Relaxed structures from a DFT study of the reaction H* + H* → H2(g) (recombinative desorption) at the two atoms of one dimer (Si-H and Si-H) on otherwise clean Si0.5Ge0.5(001)-2×1

They can include metastable forms and reference structures, such as a clean host or a free molecule. Learned potentials proposed many of the starting structures, and made any amorphous part.

A slab (Ge55H34Si57), relaxed in r2SCAN+rVV10 with the first 64 atoms held:
146
Lattice="15.6879 0 0 0 15.6879 0 0 0 22.5" pbc="T T F"
H 1.961 0.828 6.033
H 5.883 0.79 6
H 9.805 0.828 6.033
H 13.727 0.79 6
H 1.961 3.094 6.033
H 5.883 3.132 6
H 9.805 3.094 6.033
H 13.727 3.132 6
H 1.961 4.75 6.033
H 5.883 4.75 6.033
H 9.805 4.712 6
H 13.727 4.712 6
H 1.961 7.016 6.033
H 5.883 7.016 6.033
H 9.805 7.054 6
H 13.727 7.054 6
H 1.961 8.634 6
H 5.883 8.634 6
H 9.805 8.634 6
H 13.727 8.672 6.033
H 13.727 10.938 6.033
H 1.961 10.976 6
H 5.883 10.976 6
H 9.805 10.976 6
H 1.961 12.594 6.033
H 5.883 12.594 6.033
H 9.805 12.556 6
H 13.727 12.594 6.033
H 1.961 14.86 6.033
H 5.883 14.86 6.033
H 9.805 14.898 6
H 13.727 14.86 6.033
Si 1.961 1.961 7
Ge 5.883 1.961 7
Si 9.805 1.961 7
Ge 13.727 1.961 7
Si 1.961 5.883 7
Si 5.883 5.883 7
Ge 9.805 5.883 7
Ge 13.727 5.883 7
Ge 1.961 9.805 7
Ge 5.883 9.805 7
Ge 9.805 9.805 7
Si 13.727 9.805 7
Si 1.961 13.727 7
Si 5.883 13.727 7
Ge 9.805 13.727 7
Si 13.727 13.727 7
Si 0 1.961 8.387
Ge 3.922 1.961 8.387
Si 7.844 1.961 8.387
Ge 11.766 1.961 8.387
Ge 0 5.883 8.387
Si 3.922 5.883 8.387
Ge 7.844 5.883 8.387
Ge 11.766 5.883 8.387
Ge 0 9.805 8.387
Si 3.922 9.805 8.387
Si 7.844 9.805 8.387
Si 11.766 9.805 8.387
Ge 0 13.727 8.387
Ge 3.922 13.727 8.387
Si 7.844 13.727 8.387
Si 11.766 13.727 8.387
Si 7.821 0 9.73
Si 3.975 3.945 9.729
Si 7.861 11.762 9.719
Si 11.796 11.766 9.721
Ge 3.908 -0.001 9.818
Si 15.628 0.03 9.756
Ge 7.833 3.894 9.779
Si 11.839 3.923 9.774
Ge 15.644 3.891 9.788
Ge 3.902 7.846 9.764
Si 15.657 7.844 9.766
Ge 7.812 7.872 9.783
Ge 11.779 7.877 9.785
Ge 3.96 11.738 9.775
Si 15.682 11.767 9.762
Ge 11.78 15.655 9.808
Si 1.954 11.742 11.036
Si 9.827 11.758 11.009
Si 1.879 0.029 11.065
Ge 2.022 3.886 11.057
Ge 9.865 3.884 11.087
Si 1.901 7.876 11.061
Si 9.788 7.886 11.078
Si 9.745 15.658 11.07
Si 13.74 0.005 11.233
Ge 5.868 3.92 11.247
Si 13.717 3.905 11.241
Ge 5.956 11.762 11.223
Ge 13.743 11.777 11.206
Ge 5.905 15.682 11.246
Ge 5.851 7.858 11.267
Ge 13.751 7.869 11.252
Si 1.964 1.933 12.422
Si 9.795 1.9 12.414
Ge 1.957 5.901 12.42
Ge 9.858 5.916 12.411
Si 1.947 9.824 12.37
Si 9.84 9.835 12.358
Ge 1.945 13.72 12.382
Si 9.792 13.687 12.357
Si 13.719 1.959 12.603
Si 13.771 13.754 12.621
Ge 5.84 1.957 12.729
Ge 5.871 5.887 12.726
Ge 13.751 5.86 12.7
Ge 5.872 9.823 12.731
Si 13.754 9.833 12.663
Ge 5.913 13.712 12.726
Ge 0.053 1.904 13.933
Ge 11.696 2.092 13.941
Si 0.107 9.747 13.887
Si 8.012 9.817 13.898
Si 3.745 9.908 13.931
Ge 11.677 9.867 13.912
Ge 11.698 13.602 13.874
Ge 7.961 1.807 14.004
Si 3.759 2.037 13.971
Ge 11.676 5.845 14.035
Si 0.106 6.012 13.993
Ge 7.97 5.971 14.014
Si 3.811 13.573 13.958
Si 0.06 13.828 13.951
Si 8.011 13.814 13.96
Ge 3.817 5.768 14.093
Si 0.957 3.964 14.72
Si 2.879 7.865 14.688
Si 0.953 11.795 14.652
Si 8.943 11.81 14.687
Ge 10.784 15.676 14.741
Ge 8.944 3.89 14.836
Ge 2.93 15.635 14.756
Si 8.704 7.949 15.176
Si 11.102 7.893 15.152
Si 0.642 7.911 15.333
Si 11.241 3.928 15.472
Ge 3.243 11.743 15.507
Ge 11.224 11.758 15.522
Si 8.488 15.609 15.462
Ge 0.531 15.672 15.544
Ge 3.237 3.835 15.597
H 8.144 7.998 16.557
H 11.593 7.961 16.56

A slab (Ge55H34Si57), relaxed in r2SCAN+rVV10 with the first 64 atoms held:
146
Lattice="15.6879 0 0 0 15.6879 0 0 0 25" pbc="T T F"
H 1.961 0.828 6.032
H 5.883 0.79 6
H 9.805 0.828 6.032
H 13.727 0.79 6
H 1.961 3.094 6.032
H 5.883 3.132 6
H 9.805 3.094 6.032
H 13.727 3.132 6
H 1.961 4.75 6.032
H 5.883 4.75 6.032
H 9.805 4.712 6
H 13.727 4.712 6
H 1.961 7.016 6.032
H 5.883 7.016 6.032
H 9.805 7.054 6
H 13.727 7.054 6
H 1.961 8.634 6
H 5.883 8.634 6
H 9.805 8.634 6
H 13.727 8.672 6.032
H 13.727 10.938 6.032
H 1.961 10.976 6
H 5.883 10.976 6
H 9.805 10.976 6
H 1.961 12.594 6.032
H 5.883 12.594 6.032
H 9.805 12.556 6
H 13.727 12.594 6.032
H 1.961 14.86 6.032
H 5.883 14.86 6.032
H 9.805 14.898 6
H 13.727 14.86 6.032
Si 1.961 1.961 7
Ge 5.883 1.961 7
Si 9.805 1.961 7
Ge 13.727 1.961 7
Si 1.961 5.883 7
Si 5.883 5.883 7
Ge 9.805 5.883 7
Ge 13.727 5.883 7
Ge 1.961 9.805 7
Ge 5.883 9.805 7
Ge 9.805 9.805 7
Si 13.727 9.805 7
Si 1.961 13.727 7
Si 5.883 13.727 7
Ge 9.805 13.727 7
Si 13.727 13.727 7
Si 0 1.961 8.387
Ge 3.922 1.961 8.387
Si 7.844 1.961 8.387
Ge 11.766 1.961 8.387
Ge 0 5.883 8.387
Si 3.922 5.883 8.387
Ge 7.844 5.883 8.387
Ge 11.766 5.883 8.387
Ge 0 9.805 8.387
Si 3.922 9.805 8.387
Si 7.844 9.805 8.387
Si 11.766 9.805 8.387
Ge 0 13.727 8.387
Ge 3.922 13.727 8.387
Si 7.844 13.727 8.387
Si 11.766 13.727 8.387
Si 7.821 0 9.73
Si 3.975 3.945 9.73
Si 7.861 11.762 9.719
Si 11.796 11.765 9.721
Ge 3.908 -0.001 9.818
Si 15.628 0.03 9.756
Ge 7.833 3.894 9.779
Si 11.839 3.923 9.774
Ge 15.643 3.891 9.789
Ge 3.902 7.846 9.763
Si 15.656 7.844 9.766
Ge 7.813 7.872 9.783
Ge 11.778 7.877 9.785
Ge 3.96 11.738 9.776
Si 15.682 11.767 9.762
Ge 11.78 15.655 9.808
Si 1.954 11.744 11.037
Si 9.827 11.758 11.009
Si 1.879 0.03 11.064
Ge 2.022 3.887 11.058
Ge 9.865 3.884 11.087
Si 1.901 7.878 11.06
Si 9.788 7.886 11.078
Si 9.745 15.658 11.071
Si 13.74 0.005 11.234
Ge 5.868 3.92 11.247
Si 13.717 3.904 11.241
Ge 5.956 11.762 11.223
Ge 13.743 11.776 11.206
Ge 5.905 15.681 11.245
Ge 5.851 7.858 11.267
Ge 13.751 7.868 11.252
Si 1.963 1.934 12.423
Si 9.795 1.901 12.415
Ge 1.956 5.903 12.418
Ge 9.857 5.915 12.412
Si 1.947 9.826 12.369
Si 9.84 9.835 12.358
Ge 1.946 13.723 12.382
Si 9.793 13.688 12.357
Si 13.718 1.958 12.604
Si 13.771 13.753 12.621
Ge 5.84 1.956 12.729
Ge 5.871 5.888 12.725
Ge 13.751 5.858 12.701
Ge 5.873 9.823 12.731
Si 13.754 9.833 12.663
Ge 5.914 13.712 12.726
Ge 0.052 1.901 13.935
Ge 11.694 2.093 13.943
Si 0.107 9.745 13.887
Si 8.012 9.816 13.899
Si 3.745 9.907 13.93
Ge 11.677 9.865 13.912
Ge 11.698 13.601 13.874
Ge 7.96 1.805 14.004
Si 3.76 2.036 13.97
Ge 11.675 5.842 14.036
Si 0.107 6.007 13.991
Ge 7.969 5.971 14.014
Si 3.812 13.573 13.959
Si 0.06 13.826 13.951
Si 8.012 13.813 13.959
Ge 3.818 5.769 14.091
Si 0.962 3.959 14.718
Si 2.878 7.865 14.688
Si 0.954 11.793 14.651
Si 8.944 11.809 14.688
Ge 10.784 15.675 14.741
Ge 8.941 3.889 14.837
Ge 2.93 15.634 14.757
Si 8.706 7.948 15.176
Si 11.102 7.892 15.151
Si 0.641 7.908 15.33
Si 11.237 3.927 15.476
Ge 3.243 11.742 15.506
Ge 11.226 11.757 15.522
Si 8.488 15.607 15.461
Ge 0.53 15.669 15.545
Ge 3.24 3.835 15.594
H 8.147 7.996 16.558
H 11.594 7.961 16.559

A slab (Ge55H32Si57), relaxed in r2SCAN+rVV10 with the first 64 atoms held:
144
Lattice="15.6879 0 0 0 15.6879 0 0 0 25" pbc="T T F"
H 1.961 0.828 6.032
H 5.883 0.79 6
H 9.805 0.828 6.032
H 13.727 0.79 6
H 1.961 3.094 6.032
H 5.883 3.132 6
H 9.805 3.094 6.032
H 13.727 3.132 6
H 1.961 4.75 6.032
H 5.883 4.75 6.032
H 9.805 4.712 6
H 13.727 4.712 6
H 1.961 7.016 6.032
H 5.883 7.016 6.032
H 9.805 7.054 6
H 13.727 7.054 6
H 1.961 8.634 6
H 5.883 8.634 6
H 9.805 8.634 6
H 13.727 8.672 6.032
H 13.727 10.938 6.032
H 1.961 10.976 6
H 5.883 10.976 6
H 9.805 10.976 6
H 1.961 12.594 6.032
H 5.883 12.594 6.032
H 9.805 12.556 6
H 13.727 12.594 6.032
H 1.961 14.86 6.032
H 5.883 14.86 6.032
H 9.805 14.898 6
H 13.727 14.86 6.032
Si 1.961 1.961 7
Ge 5.883 1.961 7
Si 9.805 1.961 7
Ge 13.727 1.961 7
Si 1.961 5.883 7
Si 5.883 5.883 7
Ge 9.805 5.883 7
Ge 13.727 5.883 7
Ge 1.961 9.805 7
Ge 5.883 9.805 7
Ge 9.805 9.805 7
Si 13.727 9.805 7
Si 1.961 13.727 7
Si 5.883 13.727 7
Ge 9.805 13.727 7
Si 13.727 13.727 7
Si 0 1.961 8.387
Ge 3.922 1.961 8.387
Si 7.844 1.961 8.387
Ge 11.766 1.961 8.387
Ge 0 5.883 8.387
Si 3.922 5.883 8.387
Ge 7.844 5.883 8.387
Ge 11.766 5.883 8.387
Ge 0 9.805 8.387
Si 3.922 9.805 8.387
Si 7.844 9.805 8.387
Si 11.766 9.805 8.387
Ge 0 13.727 8.387
Ge 3.922 13.727 8.387
Si 7.844 13.727 8.387
Si 11.766 13.727 8.387
Si 7.854 0.003 9.725
Si 3.924 3.947 9.734
Si 7.821 11.765 9.726
Si 11.76 11.766 9.72
Ge 3.956 0 9.807
Si 15.665 0.029 9.753
Ge 7.769 3.895 9.776
Si 11.795 3.919 9.776
Ge 15.597 3.891 9.78
Si 0.02 7.846 9.765
Ge 3.963 7.847 9.758
Ge 7.866 7.869 9.796
Ge 11.826 7.873 9.791
Ge 3.915 11.736 9.784
Si 15.645 11.766 9.764
Ge 11.823 15.657 9.803
Si 1.938 0.032 11.04
Si 1.973 7.883 11.045
Si 9.785 11.772 11.007
Ge 1.952 3.889 11.059
Ge 9.795 3.868 11.069
Si 9.857 7.879 11.104
Si 1.897 11.746 11.052
Si 9.793 15.673 11.053
Si 13.791 -0.001 11.233
Si 13.67 3.894 11.237
Ge 5.901 11.757 11.239
Ge 13.691 11.775 11.208
Ge 5.953 15.683 11.243
Ge 5.801 3.927 11.258
Ge 5.912 7.86 11.28
Ge 13.813 7.863 11.255
Si 9.777 13.717 12.342
Si 1.97 1.924 12.407
Si 9.791 1.897 12.413
Ge 1.959 5.916 12.401
Ge 9.824 5.884 12.436
Si 1.943 9.814 12.375
Si 9.799 9.848 12.373
Ge 1.941 13.744 12.374
Si 13.714 1.95 12.602
Si 13.757 13.747 12.629
Ge 5.83 1.953 12.724
Ge 13.785 5.847 12.699
Ge 5.898 5.892 12.747
Si 13.773 9.827 12.665
Ge 5.896 13.719 12.73
Ge 5.893 9.817 12.764
Ge 11.685 1.883 13.924
Ge 0.061 2.074 13.912
Si 3.746 9.711 13.934
Ge 11.696 9.694 13.917
Si 0.116 9.902 13.906
Si 0.062 13.563 13.926
Si 8.004 13.592 13.937
Ge 11.674 13.89 13.873
Si 3.748 1.813 13.964
Ge 7.942 2.035 14.018
Si 0.139 5.762 14.003
Si 8.02 9.936 13.96
Si 3.792 13.876 13.969
Ge 7.964 5.784 14.099
Ge 3.813 6.044 14.051
Ge 11.728 5.997 14.057
Si 10.806 3.934 14.738
Si 0.97 7.85 14.676
Si 8.893 7.886 14.71
Ge 2.879 11.801 14.719
Ge 10.78 11.794 14.732
Si 8.862 15.641 14.686
Ge 2.887 3.905 14.782
Ge 0.928 15.631 14.773
Si 0.581 3.915 15.443
Si 3.177 7.941 15.426
Si 11.111 7.897 15.442
Si 0.57 11.737 15.371
Si 8.48 11.777 15.427
Ge 11.153 0.009 15.545
Ge 3.318 15.681 15.571
Ge 8.533 3.877 15.66

A slab (Ge55H32Si57), relaxed in r2SCAN+rVV10 with the first 64 atoms held:
144
Lattice="15.6879 0 0 0 15.6879 0 0 0 25" pbc="T T F"
H 1.961 0.828 6.032
H 5.883 0.79 6
H 9.805 0.828 6.032
H 13.727 0.79 6
H 1.961 3.094 6.032
H 5.883 3.132 6
H 9.805 3.094 6.032
H 13.727 3.132 6
H 1.961 4.75 6.032
H 5.883 4.75 6.032
H 9.805 4.712 6
H 13.727 4.712 6
H 1.961 7.016 6.032
H 5.883 7.016 6.032
H 9.805 7.054 6
H 13.727 7.054 6
H 1.961 8.634 6
H 5.883 8.634 6
H 9.805 8.634 6
H 13.727 8.672 6.032
H 13.727 10.938 6.032
H 1.961 10.976 6
H 5.883 10.976 6
H 9.805 10.976 6
H 1.961 12.594 6.032
H 5.883 12.594 6.032
H 9.805 12.556 6
H 13.727 12.594 6.032
H 1.961 14.86 6.032
H 5.883 14.86 6.032
H 9.805 14.898 6
H 13.727 14.86 6.032
Si 1.961 1.961 7
Ge 5.883 1.961 7
Si 9.805 1.961 7
Ge 13.727 1.961 7
Si 1.961 5.883 7
Si 5.883 5.883 7
Ge 9.805 5.883 7
Ge 13.727 5.883 7
Ge 1.961 9.805 7
Ge 5.883 9.805 7
Ge 9.805 9.805 7
Si 13.727 9.805 7
Si 1.961 13.727 7
Si 5.883 13.727 7
Ge 9.805 13.727 7
Si 13.727 13.727 7
Si 0 1.961 8.387
Ge 3.922 1.961 8.387
Si 7.844 1.961 8.387
Ge 11.766 1.961 8.387
Ge 0 5.883 8.387
Si 3.922 5.883 8.387
Ge 7.844 5.883 8.387
Ge 11.766 5.883 8.387
Ge 0 9.805 8.387
Si 3.922 9.805 8.387
Si 7.844 9.805 8.387
Si 11.766 9.805 8.387
Ge 0 13.727 8.387
Ge 3.922 13.727 8.387
Si 7.844 13.727 8.387
Si 11.766 13.727 8.387
Si 7.82 0 9.729
Si 3.979 3.946 9.731
Si 7.858 11.763 9.715
Si 11.8 11.767 9.716
Ge 3.906 -0.001 9.816
Si 15.627 0.03 9.757
Ge 7.835 3.897 9.78
Si 11.85 3.922 9.767
Ge 15.649 3.891 9.788
Ge 3.902 7.846 9.763
Si 15.654 7.843 9.766
Ge 7.805 7.872 9.79
Ge 11.764 7.877 9.793
Ge 3.964 11.736 9.778
Si 15.685 11.767 9.762
Ge 11.782 15.656 9.806
Si 1.956 11.742 11.037
Si 9.828 11.773 10.992
Si 1.879 0.03 11.065
Ge 2.026 3.886 11.058
Ge 9.88 3.885 11.072
Si 1.899 7.877 11.059
Si 9.774 7.9 11.1
Si 9.748 15.665 11.067
Si 13.739 0.002 11.234
Si 13.722 3.897 11.239
Ge 13.743 7.865 11.249
Ge 5.96 11.753 11.231
Ge 13.745 11.777 11.203
Ge 5.902 15.68 11.241
Ge 5.871 3.925 11.253
Ge 5.842 7.857 11.277
Si 9.79 13.693 12.346
Si 1.962 1.933 12.423
Si 9.798 1.91 12.403
Ge 1.952 5.903 12.417
Ge 9.826 5.913 12.43
Si 1.945 9.823 12.37
Si 9.806 9.867 12.367
Ge 1.944 13.721 12.382
Si 13.715 1.955 12.607
Si 13.766 13.749 12.623
Ge 5.837 1.954 12.724
Ge 5.871 5.889 12.742
Ge 13.759 5.855 12.696
Si 13.762 9.827 12.656
Ge 5.909 13.711 12.72
Ge 5.882 9.817 12.752
Ge 0.051 1.899 13.935
Ge 11.687 2.085 13.937
Si 0.107 9.741 13.891
Si 8.008 9.748 13.948
Si 3.744 9.903 13.932
Ge 11.689 9.901 13.913
Ge 11.691 13.578 13.871
Si 8.009 13.805 13.941
Ge 7.961 1.82 13.987
Si 3.759 2.035 13.97
Si 0.109 6.008 13.997
Si 3.811 13.57 13.958
Si 0.057 13.824 13.95
Ge 3.81 5.769 14.094
Ge 11.707 5.763 14.075
Ge 7.955 6.045 14.058
Si 0.96 3.956 14.721
Si 2.869 7.864 14.69
Si 10.779 7.85 14.699
Si 0.95 11.792 14.652
Si 8.885 11.778 14.689
Ge 10.778 15.66 14.726
Ge 8.885 3.925 14.846
Ge 2.93 15.632 14.754
Si 0.632 7.907 15.344
Si 8.566 7.958 15.431
Si 8.485 15.61 15.44
Si 11.198 3.878 15.52
Ge 3.24 11.74 15.506
Ge 0.53 15.667 15.544
Ge 3.237 3.833 15.596
Ge 11.184 11.76 15.55
